Relaxed point defects in Ag3Tl5Na2Mg2Hg2S14 (C222)

Each is one defect in a periodic cell, named by the atoms that it adds and removes. Nearby atoms may have rearranged, and its site needn't be the most stable one. Unless it was free, the lattice is the bulk crystal's, which may come from another functional.

One Ag vacancy (Ag11Hg8Mg8Na8S56Tl20), relaxed in r2SCAN:
111
Lattice="0 0 -12.1625 0 11.694 6.0812 20.3291 -8.7705 -12.1625" pbc="T T T"
S 18.899 -7.349 -19.789
S 15.797 -4.298 -19.816
S 18.897 -1.49 -19.789
Na 17.315 -5.838 -18.24
Ag 14.327 -2.925 -18.245
Na 17.302 0.007 -18.242
S 12.915 -4.434 -16.764
S 18.915 -4.341 -16.692
S 15.796 -1.55 -16.673
S 18.906 1.506 -16.703
Tl 14.379 -5.845 -15.204
Hg 11.481 -2.907 -15.216
Tl 17.384 -2.922 -15.204
Tl 14.378 0.001 -15.207
Tl 17.383 2.923 -15.204
Hg 8.661 -0.064 -15.124
S 18.905 -7.352 -13.703
S 15.795 -4.296 -13.737
S 18.915 -1.506 -13.714
S 15.798 1.544 -13.737
S 7.299 -1.476 -13.552
S 12.923 -1.415 -13.644
S 10.144 1.451 -13.564
S 12.92 4.428 -13.645
Na 17.299 -5.853 -12.166
Mg 8.744 -2.903 -12.188
Ag 14.329 -2.924 -12.158
Ag 0.037 0.001 -12.162
Mg 11.551 0 -12.163
Na 17.312 -0.01 -12.167
Ag 14.336 2.924 -12.164
Mg 11.552 5.84 -12.164
Mg 8.743 2.903 -12.138
S 10.144 -1.451 -10.761
S 7.299 1.477 -10.774
S 10.152 4.385 -10.753
S 12.918 -4.43 -10.676
S 12.925 1.412 -10.682
S 7.383 7.37 -10.681
S 18.895 -4.357 -10.617
S 15.798 -1.551 -10.587
S 4.644 -1.249 -10.636
S 1.465 1.415 -10.612
S 18.896 1.502 -10.618
S 15.798 4.303 -10.59
S 4.526 4.466 -10.593
Hg 8.66 0.065 -9.202
Tl 5.96 2.877 -9.157
Tl 14.379 -5.846 -9.119
Hg 11.467 -2.906 -9.129
Tl 17.389 -2.925 -9.12
Tl 3.022 -0.038 -9.142
Tl 14.382 -0.003 -9.119
Tl 0.029 2.911 -9.129
Hg 11.484 2.906 -9.111
Tl 17.382 2.926 -9.121
Tl 2.97 5.848 -9.122
Hg 8.756 5.846 -9.121
Tl 5.961 8.818 -9.087
S 15.792 1.554 -7.654
S 4.527 7.229 -7.651
S 7.409 -1.514 -7.571
S 12.914 -1.413 -7.559
S 4.526 1.397 -7.633
S 7.383 4.323 -7.561
S 1.426 4.441 -7.628
S 12.916 4.436 -7.563
S 10.131 1.442 -7.5
S 10.153 7.309 -7.49
Mg 8.765 -2.923 -6.084
Ag 0.011 0 -6.079
Ag 5.998 0 -6.081
Mg 11.534 -0.001 -6.082
Na 3.019 2.946 -6.079
Mg 8.767 2.922 -6.08
Ag 14.323 2.925 -6.079
Ag 0.012 5.873 -6.072
Ag 5.989 5.855 -6.081
Mg 11.553 5.853 -6.08
Na 3.102 8.844 -6.048
S 10.129 -1.442 -4.664
S 10.155 4.396 -4.674
S 12.912 1.412 -4.604
S 7.409 1.514 -4.593
S 7.388 7.377 -4.603
S 4.526 -1.397 -4.53
S 1.453 1.411 -4.531
S 15.791 4.295 -4.506
S 4.553 4.46 -4.497
S 1.474 7.288 -4.547
Tl 5.892 8.835 -3.08
Tl 3.023 0.038 -3.02
Tl 0.029 2.918 -3.036
Tl 5.892 2.858 -3.002
Hg 11.468 2.907 -3.032
Tl 2.979 5.848 -3.04
Hg 8.729 5.847 -3.042
Tl 0.029 8.778 -3.045
S 4.555 7.233 -1.584
S 4.646 1.248 -1.527
S 7.388 4.317 -1.48
S 1.473 4.409 -1.534
S 1.452 10.285 -1.549
S 10.154 7.297 -1.408
Na 3.103 2.85 -0.036
Ag 0.01 5.821 -0.007
Ag 5.991 5.837 0.003
Na 3.02 8.749 -0.005
S 1.426 7.255 1.544
Tl 0.028 8.784 3.047
S 1.463 10.28 4.529
